Relaxed surfaces of HgZn5O6 (P31m)

Miller indices refer to the conventional cell with roughly a = 5.7 Å, c = 5.3 Å. A slab's termination, or an adsorbate's site, needn't be the most stable one. Unless it was free, the lattice is the bulk crystal's, which may come from another functional.

A (10-10) slab (3 Hg, 18 O and 15 Zn atoms), relaxed in r2SCAN+rVV10 with the first 12 atoms held:
36
Lattice="5.3204 0 0 0 5.7037 0 0 0 27.3122" pbc="T T F"
O 3.326 2.852 12.01
Zn 5.293 2.852 12.01
Zn 2.661 4.725 12.058
O 0.707 4.64 12.206
O 0.707 1.788 13.46
Zn 2.661 1.873 13.608
O 3.326 0 13.656
Zn 5.293 0 13.656
Hg 0.007 2.852 15.303
O 3.03 2.852 15.303
Zn 2.661 4.809 15.303
O 0.707 4.98 15.303
O 0.693 1.911 7.107
O 3.349 0.03 7.194
Zn 5.188 0.248 7.29
Zn 2.505 1.681 7.437
O 0.705 4.705 8.488
Zn 5.297 2.909 8.601
Zn 2.656 4.698 8.67
O 3.331 2.854 8.758
O 0.683 2.171 10.308
O 3.021 0.004 10.387
Hg 5.317 0.03 10.39
Zn 2.64 1.955 10.399
Zn 2.659 1.806 16.911
O 3.337 5.655 16.945
Zn 5.317 0.005 16.991
O 0.709 1.827 17.189
O 3.37 2.748 18.533
Zn 2.614 4.579 18.495
O 0.683 4.738 18.51
Zn 0.014 2.965 18.669
Zn 2.486 1.56 19.78
O 3.071 5.478 20.169
Hg 4.963 0.508 20.314
O 0.824 2.164 20.318

A (10-10) slab (3 Hg, 18 O and 15 Zn atoms), relaxed in r2SCAN+rVV10:
36
Lattice="5.3204 0 0 0 5.7037 0 0 0 27.7046" pbc="T T F"
O 0.769 4.733 6.928
O 3.4 2.828 7.401
Zn 5.219 3.155 7.424
Zn 2.512 4.469 7.532
Hg 0.015 0.072 8.749
Zn 2.697 1.891 8.946
O 0.748 2.172 8.861
O 3.065 5.662 8.974
Zn 5.305 2.864 10.546
O 3.338 2.827 10.596
O 0.683 4.673 10.678
Zn 2.645 4.686 10.662
O 0.703 1.785 11.993
Zn 2.66 1.845 12.171
O 3.327 5.683 12.223
Zn 5.299 5.687 12.178
Hg 0.005 2.831 13.852
O 3.026 2.834 13.852
Zn 2.652 4.784 13.852
O 0.693 4.974 13.852
Zn 2.66 1.845 15.533
O 3.327 5.683 15.482
Zn 5.299 5.687 15.527
O 0.703 1.785 15.711
O 0.683 4.673 17.027
Zn 2.645 4.686 17.043
O 3.338 2.827 17.109
Zn 5.305 2.864 17.158
O 3.065 5.662 18.73
Zn 2.697 1.891 18.758
O 0.748 2.172 18.844
Hg 0.015 0.072 18.955
Zn 2.512 4.469 20.173
O 3.4 2.828 20.304
Zn 5.219 3.155 20.281
O 0.769 4.733 20.777

A (11-20) slab (4 Hg, 24 O and 20 Zn atoms), relaxed in r2SCAN+rVV10 with the first 24 atoms held:
48
Lattice="5.3204 0 0 0 9.8792 0 0 0 23.7595" pbc="T T F"
O 3.326 1.647 9.922
Zn 5.293 1.647 9.922
Hg 0.007 4.94 9.922
O 3.03 4.94 9.922
O 3.326 8.233 9.922
Zn 5.293 8.233 9.922
O 0.707 0 10.646
Zn 2.661 0 10.817
Zn 2.661 3.245 10.9
Zn 2.661 6.634 10.9
O 0.707 3.097 10.986
O 0.707 6.782 10.986
Hg 0.007 0 12.774
O 3.03 0 12.774
O 3.326 3.293 12.774
Zn 5.293 3.293 12.774
O 3.326 6.586 12.774
Zn 5.293 6.586 12.774
O 0.707 4.94 13.498
Zn 2.661 4.94 13.669
Zn 2.661 1.695 13.752
O 0.707 1.843 13.838
O 0.707 8.036 13.838
Zn 2.661 8.185 13.752
O 2.947 0 7.121
Hg 5.051 0 7.217
O 3.316 3.28 7.179
O 3.316 6.599 7.179
Zn 5.143 3.325 7.346
Zn 5.143 6.554 7.346
O 0.737 4.94 7.682
Zn 2.679 4.94 7.889
Zn 2.64 1.696 8.008
Zn 2.64 8.183 8.008
O 0.692 1.809 8.081
O 0.692 8.07 8.081
O 3.379 1.645 15.621
O 3.104 4.94 15.61
O 3.379 8.235 15.621
Zn 0.034 1.634 15.726
Zn 0.034 8.245 15.726
Hg 0.07 4.94 15.84
Zn 2.534 0 16.164
Zn 2.495 3.232 16.247
Zn 2.495 6.647 16.247
O 0.715 0 16.419
O 0.722 3.089 16.765
O 0.722 6.791 16.765

A (21-30) slab (6 Hg, 36 O and 30 Zn atoms), relaxed in r2SCAN+rVV10 with the first 28 atoms held:
72
Lattice="5.3204 0 0 0 15.0907 0 0 0 25.2874" pbc="T T F"
O 0.707 0.676 10.582
Zn 2.661 0.708 10.749
Hg 0.007 10.779 10.804
O 3.03 10.779 10.804
O 3.326 7.545 11.426
Zn 5.293 7.545 11.426
Zn 2.661 12.628 11.444
O 0.707 12.79 11.5
O 3.326 4.312 12.049
Zn 5.293 4.312 12.049
Zn 2.661 9.3 12.085
O 0.707 9.171 12.197
O 0.707 6.065 12.449
Zn 2.661 6.098 12.616
Hg 0.007 1.078 12.671
O 3.03 1.078 12.671
Zn 2.661 2.927 13.311
O 3.326 12.935 13.293
Zn 5.293 12.935 13.293
O 0.707 3.088 13.367
O 3.326 9.701 13.916
Zn 5.293 9.701 13.916
Zn 2.661 14.689 13.952
O 0.707 14.56 14.064
O 0.707 11.455 14.315
Hg 0.007 6.467 14.538
O 3.03 6.467 14.538
Zn 2.661 11.487 14.483
O 3.009 14.983 7.075
Hg 4.941 0.552 7.154
O 0.778 2.151 7.718
O 3.328 11.861 7.818
Zn 2.473 1.467 7.999
Zn 5.161 12.008 7.97
Zn 2.582 13.526 8.326
O 0.643 13.665 8.341
O 3.33 8.616 8.433
Zn 5.157 8.761 8.586
O 0.722 10.426 8.598
Zn 2.672 10.374 8.809
O 2.997 5.371 8.983
Hg 5.119 5.416 9.055
Zn 2.657 7.212 9.532
Zn 0.003 2.191 9.555
O 3.353 2.158 9.58
O 0.703 7.377 9.577
Zn 5.286 14.013 10.146
Zn 2.651 3.93 10.212
O 3.315 14.028 10.192
O 0.708 3.808 10.312
O 3.365 3.218 15.134
Zn 2.636 8.301 15.103
Zn 0.013 3.196 15.225
O 0.685 8.474 15.297
Zn 2.672 4.943 15.806
O 3.372 15.088 15.779
Zn 0.029 0.032 15.885
Zn 2.534 1.726 16.002
O 0.724 4.853 15.958
O 0.711 1.771 16.269
O 3.093 11.837 16.391
Hg 0.059 11.879 16.641
Zn 2.491 13.637 16.686
O 3.352 8.592 16.99
Zn 5.318 8.618 17.194
O 0.716 13.878 17.162
Zn 2.478 10.258 17.314
O 3.367 5.399 17.545
Zn 5.206 5.627 17.504
Zn 2.519 7.038 17.844
O 0.715 10.243 17.895
O 0.709 7.136 18.216

A (21-30) slab (6 Hg, 36 O and 30 Zn atoms), relaxed in r2SCAN+rVV10 with the first 28 atoms held:
72
Lattice="5.3204 0 0 0 15.0907 0 0 0 25.4161" pbc="T T F"
Zn 2.661 1.849 10.822
O 3.326 11.857 10.804
Zn 5.293 11.857 10.804
O 0.707 2.011 10.878
O 3.326 8.623 11.426
Zn 5.293 8.623 11.426
Zn 2.661 13.611 11.463
O 0.707 13.482 11.575
O 0.707 10.377 11.826
Hg 0.007 5.39 12.049
O 3.03 5.39 12.049
Zn 2.661 10.409 11.994
O 3.326 2.156 12.671
Zn 5.293 2.156 12.671
Zn 2.661 7.239 12.689
O 0.707 7.4 12.745
Zn 2.661 3.91 13.33
O 3.326 14.013 13.293
Zn 5.293 14.013 13.293
O 0.707 3.781 13.442
O 0.707 0.676 13.693
Zn 2.661 0.708 13.861
Hg 0.007 10.779 13.916
O 3.03 10.779 13.916
O 3.326 7.545 14.538
Zn 5.293 7.545 14.538
Zn 2.661 12.628 14.556
O 0.707 12.79 14.612
O 3.352 1.101 7.182
Zn 5.189 1.25 7.331
O 0.702 2.865 7.738
O 3.334 12.94 7.807
Zn 2.521 2.574 7.967
Zn 5.161 13.094 7.972
O 0.728 14.753 7.99
Zn 2.673 14.684 8.182
O 2.956 9.707 8.373
Hg 5.064 9.764 8.468
Zn 2.645 11.542 8.912
O 3.325 6.484 9.031
O 0.697 11.707 8.958
Zn 5.157 6.479 9.218
Zn 5.312 3.251 9.494
Zn 2.643 8.201 9.547
O 3.347 3.246 9.597
O 0.691 8.12 9.644
O 0.731 4.986 9.943
Zn 2.674 5.042 10.105
O 3.024 0.005 10.189
Hg 5.301 0.018 10.221
O 3.365 4.288 15.12
Zn 2.636 9.273 15.092
Zn 0.011 4.355 15.227
O 0.698 9.185 15.364
Zn 2.585 6.029 15.63
O 0.659 6.121 15.643
O 3.095 1.067 15.777
Hg 0.068 1.159 16.031
Zn 2.498 2.882 16.075
O 3.37 12.892 16.408
Zn 0.029 12.921 16.51
O 0.72 3.155 16.551
Zn 2.493 14.586 16.699
O 3.38 9.636 16.981
Zn 0.034 9.736 17.167
Zn 2.537 11.346 17.219
O 0.713 14.557 17.22
O 3.055 6.265 17.511
O 0.722 11.459 17.528
Hg 5.002 6.83 17.823
Zn 2.511 8.075 17.751
O 0.827 8.423 18.424

A (10-10) slab (5 Hg, 30 O and 25 Zn atoms), relaxed in r2SCAN+rVV10 with the first 22 atoms held:
60
Lattice="5.3204 0 0 0 5.7037 0 0 0 37.1914" pbc="T T F"
Hg 0.007 2.852 15.303
O 3.03 2.852 15.303
Zn 2.661 4.809 15.303
O 0.707 4.98 15.303
O 3.326 0 16.949
Zn 5.293 0 16.949
Zn 2.661 1.873 16.997
O 0.707 1.788 17.145
O 0.707 4.64 18.4
Zn 2.661 4.725 18.548
O 3.326 2.852 18.596
Zn 5.293 2.852 18.596
Hg 0.007 0 20.242
O 3.03 0 20.242
Zn 2.661 1.957 20.242
O 0.707 2.128 20.242
O 3.326 2.852 21.889
Zn 5.293 2.852 21.889
Zn 2.661 4.725 21.937
O 0.707 4.64 22.085
O 0.707 1.788 23.339
Zn 2.661 1.873 23.487
O 0.713 1.932 7.088
O 3.368 0.051 7.21
Zn 5.208 0.27 7.286
Zn 2.52 1.702 7.445
O 0.724 4.723 8.48
Zn 5.312 2.929 8.58
Zn 2.674 4.717 8.684
O 3.349 2.872 8.768
O 0.704 2.176 10.278
Hg 0.005 0.036 10.385
O 3.03 0.017 10.406
Zn 2.659 1.97 10.413
O 3.333 2.866 12.035
Zn 5.303 2.853 11.96
Zn 2.661 4.734 12.078
O 0.701 4.647 12.199
O 0.702 1.8 13.435
Zn 2.657 1.876 13.616
O 3.328 0.008 13.672
Zn 5.295 0.008 13.657
O 3.334 0.001 23.529
Zn 5.304 5.695 23.555
Hg 0.055 2.845 25.218
O 3.064 2.853 25.151
Zn 2.672 4.803 25.163
O 0.714 5 25.224
Zn 2.69 1.817 26.773
O 3.348 5.659 26.814
Zn 0.004 0.02 26.903
O 0.742 1.835 27.101
O 3.387 2.758 28.403
Zn 2.627 4.59 28.368
O 0.695 4.75 28.416
Zn 0.029 2.977 28.574
Zn 2.492 1.571 29.643
O 3.081 5.491 30.042
Hg 4.965 0.526 30.219
O 0.84 2.17 30.218

A (11-20) slab (6 Hg, 36 O and 30 Zn atoms), relaxed in r2SCAN+rVV10 with the first 24 atoms held:
72
Lattice="5.3204 0 0 0 9.8792 0 0 0 29.4633" pbc="T T F"
Hg 0.007 0 12.774
O 3.03 0 12.774
O 3.326 3.293 12.774
Zn 5.293 3.293 12.774
O 3.326 6.586 12.774
Zn 5.293 6.586 12.774
O 0.707 4.94 13.498
Zn 2.661 4.94 13.669
Zn 2.661 1.695 13.752
O 0.707 1.843 13.838
O 0.707 8.036 13.838
Zn 2.661 8.185 13.752
O 3.326 1.647 15.626
Zn 5.293 1.647 15.626
Hg 0.007 4.94 15.626
O 3.03 4.94 15.626
O 3.326 8.233 15.626
Zn 5.293 8.233 15.626
O 0.707 0 16.35
Zn 2.661 0 16.521
Zn 2.661 3.245 16.604
Zn 2.661 6.634 16.604
O 0.707 3.097 16.69
O 0.707 6.782 16.69
O 2.934 0 7.138
Hg 5.04 0 7.218
O 3.301 3.281 7.209
O 3.301 6.598 7.209
Zn 5.129 3.329 7.373
Zn 5.129 6.55 7.373
O 0.718 4.94 7.717
Zn 2.655 4.94 7.91
Zn 2.626 1.693 8.027
Zn 2.626 8.186 8.027
O 0.679 1.805 8.087
O 0.679 8.074 8.087
O 3.322 1.642 9.948
Zn 5.278 1.636 9.927
O 3.013 4.94 9.947
O 3.322 8.237 9.948
Zn 5.278 8.244 9.927
Hg 5.28 4.94 9.972
O 0.707 0 10.639
Zn 2.665 0 10.815
Zn 2.664 3.241 10.895
Zn 2.664 6.638 10.895
O 0.7 3.096 10.967
O 0.7 6.783 10.967
O 3.061 0 18.445
O 3.378 3.309 18.448
O 3.378 6.57 18.448
Hg 0.052 0 18.493
Zn 0.041 3.372 18.54
Zn 0.041 6.507 18.54
Zn 2.652 1.713 19.293
Zn 2.683 4.94 19.333
Zn 2.652 8.166 19.293
O 0.753 4.94 19.375
O 0.714 1.844 19.57
O 0.714 8.035 19.57
O 3.294 1.633 21.22
O 3.294 8.246 21.22
O 3.148 4.94 21.315
Zn 5.242 1.605 21.387
Zn 5.242 8.274 21.387
Zn 2.423 0 21.747
Zn 2.426 3.244 21.787
Zn 2.426 6.635 21.787
O 0.624 0 22.116
Hg 0.131 4.94 22.24
O 0.682 2.99 22.476
O 0.682 6.89 22.476
